Relaxed structures: Fm-3m Cu(100) on Pm-3m CsPbBr3(100)

5 cells of Cu(100) on 1 of CsPbBr3(100), with [031] along [010]; the film is strained by +4.2% and +4.2% in the plane and −6.4% along its normal. The learned potential PET-MAD placed the film on the substrate, for up to three pairs of terminations. DFT then relaxed up to 6 Å on each side of the interface, with the rest of the substrate held and the rest of the film rigid, and the same atoms of each slab alone.

The interface (12 Br, 4 Cs, 35 Cu and 4 Pb atoms), relaxed in r2SCAN+rVV10:
55
Lattice="5.8804 0 0 0 5.8804 0 0 0 46.08" pbc="T T F"
Br 2.912 2.928 6.549
Cs 5.874 5.877 7.2
Pb 2.93 2.939 9.445
Br 5.871 2.929 9.643
Br 2.921 5.877 9.639
Cs 0 0 12.519
Br 2.94 2.94 12.519
Br 2.94 0 15.459
Br 0 2.94 15.459
Pb 2.94 2.94 15.459
Cs 0 0 18.399
Br 2.94 2.94 18.399
Br 2.94 0 21.339
Br 0 2.94 21.339
Pb 2.94 2.94 21.339
Cs 0.005 0.013 24.046
Br 2.875 2.891 24.258
Br 3.159 0.037 27.003
Br 0.015 3.562 27.272
Pb 2.923 2.983 27.355
Cu 1.078 4.324 29.647
Cu 3.435 5.576 29.551
Cu 5.84 0.82 29.739
Cu 4.614 3.129 29.683
Cu 2.272 2.003 29.818
Cu 1.696 0.189 31.315
Cu 4.06 1.367 31.325
Cu 2.876 3.823 31.281
Cu 5.193 4.929 31.294
Cu 0.484 2.595 31.351
Cu 5.813 0.806 32.992
Cu 2.282 1.996 32.954
Cu 4.607 3.172 32.974
Cu 1.093 4.341 32.978
Cu 3.453 5.524 32.992
Cu 1.686 0.227 34.631
Cu 4.038 1.403 34.631
Cu 0.51 2.579 34.631
Cu 2.862 3.756 34.631
Cu 5.214 4.932 34.631
Cu 5.802 0.816 36.27
Cu 2.273 1.992 36.27
Cu 4.625 3.168 36.27
Cu 1.097 4.344 36.27
Cu 3.449 5.52 36.27
Cu 1.684 0.228 37.946
Cu 4.036 1.404 37.946
Cu 0.508 2.58 37.946
Cu 2.86 3.756 37.946
Cu 5.212 4.932 37.946
Cu 5.799 0.816 39.554
Cu 2.271 1.992 39.554
Cu 4.623 3.168 39.554
Cu 1.095 4.344 39.554
Cu 3.447 5.52 39.554

The slab of Pm-3m CsPbBr3(100) alone (12 Br, 4 Cs and 4 Pb atoms), relaxed in r2SCAN+rVV10:
20
Lattice="5.8804 0 0 0 5.8804 0 0 0 34.56" pbc="T T F"
Br 2.912 2.928 6.969
Cs 5.874 5.877 7.62
Pb 2.93 2.939 9.865
Br 5.871 2.929 10.063
Br 2.921 5.877 10.059
Cs 0 0 12.938
Br 2.94 2.94 12.938
Br 2.94 0 15.879
Br 0 2.94 15.879
Pb 2.94 2.94 15.879
Cs 0 0 18.819
Br 2.94 2.94 18.819
Br 2.94 0 21.759
Br 0 2.94 21.759
Pb 2.94 2.94 21.759
Br 2.951 2.943 24.743
Cs 0 0.008 24.772
Br 2.939 0.006 27.233
Br 0.005 2.95 27.23
Pb 2.945 2.948 27.555

The strained slab of Fm-3m Cu(100) alone (35 Cu atoms), relaxed in r2SCAN+rVV10:
35
Lattice="5.8804 0 0 0 5.8804 0 0 0 23.04" pbc="T T F"
Cu 5.803 0.811 6.574
Cu 2.275 1.987 6.574
Cu 4.627 3.163 6.574
Cu 1.099 4.34 6.574
Cu 3.451 5.516 6.574
Cu 1.687 0.223 8.186
Cu 4.04 1.399 8.186
Cu 0.511 2.575 8.186
Cu 2.863 3.752 8.186
Cu 5.216 4.928 8.186
Cu 5.804 0.811 9.855
Cu 2.276 1.987 9.855
Cu 4.628 3.163 9.855
Cu 1.099 4.34 9.855
Cu 3.452 5.516 9.855
Cu 1.688 0.223 11.518
Cu 4.04 1.399 11.518
Cu 0.512 2.575 11.518
Cu 2.864 3.751 11.518
Cu 5.216 4.927 11.518
Cu 5.803 0.812 13.157
Cu 2.275 1.988 13.157
Cu 4.627 3.164 13.157
Cu 1.099 4.34 13.157
Cu 3.451 5.516 13.157
Cu 1.686 0.223 14.832
Cu 4.038 1.399 14.832
Cu 0.51 2.575 14.832
Cu 2.862 3.752 14.832
Cu 5.214 4.928 14.832
Cu 5.801 0.812 16.44
Cu 2.273 1.988 16.44
Cu 4.625 3.164 16.44
Cu 1.097 4.34 16.44
Cu 3.449 5.516 16.44

The interface (12 Br, 4 Cs, 35 Cu and 4 Pb atoms), relaxed in r2SCAN+rVV10:
55
Lattice="5.8804 0 0 0 5.8804 0 0 0 46.08" pbc="T T F"
Pb 2.93 2.936 6.632
Br 5.873 2.933 6.999
Br 2.932 5.874 6.999
Br 2.932 2.935 9.462
Cs 5.879 5.877 9.481
Br 2.94 0 12.458
Br 0 2.94 12.458
Pb 2.94 2.94 12.458
Cs 0 0 15.398
Br 2.94 2.94 15.398
Br 2.94 0 18.339
Br 0 2.94 18.339
Pb 2.94 2.94 18.339
Cs 0 0 21.279
Br 2.94 2.94 21.279
Br 2.959 0.021 24.037
Br 0.003 2.962 24.052
Pb 2.94 2.966 24.252
Cs 0.032 0.021 26.425
Br 2.854 3.022 27.242
Cu 1.567 2.516 29.538
Cu 4.029 3.72 29.537
Cu 2.796 0.17 29.638
Cu 5.149 1.316 29.661
Cu 0.45 4.909 29.676
Cu 1.056 0.789 31.239
Cu 3.371 1.966 31.222
Cu 5.737 3.111 31.219
Cu 2.229 4.26 31.223
Cu 4.539 5.444 31.239
Cu 2.797 0.175 32.9
Cu 5.144 1.345 32.888
Cu 1.619 2.533 32.905
Cu 3.979 3.697 32.904
Cu 0.452 4.884 32.886
Cu 1.034 0.763 34.559
Cu 3.386 1.939 34.559
Cu 5.738 3.115 34.559
Cu 2.21 4.291 34.559
Cu 4.562 5.467 34.559
Cu 2.797 0.175 36.198
Cu 5.15 1.351 36.198
Cu 1.621 2.528 36.198
Cu 3.974 3.704 36.198
Cu 0.445 4.88 36.198
Cu 1.032 0.763 37.874
Cu 3.385 1.939 37.874
Cu 5.737 3.115 37.874
Cu 2.208 4.291 37.874
Cu 4.561 5.467 37.874
Cu 2.795 0.175 39.482
Cu 5.148 1.351 39.482
Cu 1.619 2.527 39.482
Cu 3.971 3.704 39.482
Cu 0.443 4.88 39.482

The slab of Pm-3m CsPbBr3(100) alone (12 Br, 4 Cs and 4 Pb atoms), relaxed in r2SCAN+rVV10:
20
Lattice="5.8804 0 0 0 5.8804 0 0 0 34.56" pbc="T T F"
Pb 2.93 2.936 6.972
Br 5.873 2.933 7.338
Br 2.932 5.874 7.339
Br 2.932 2.935 9.801
Cs 5.879 5.877 9.82
Br 2.94 0 12.798
Br 0 2.94 12.798
Pb 2.94 2.94 12.798
Cs 0 0 15.738
Br 2.94 2.94 15.738
Br 2.94 0 18.678
Br 0 2.94 18.678
Pb 2.94 2.94 18.678
Cs 0 0 21.618
Br 2.94 2.94 21.618
Br 2.961 0.002 24.505
Br 0.002 2.935 24.506
Pb 2.94 2.943 24.658
Cs 0.043 5.87 26.898
Br 2.886 2.961 27.564
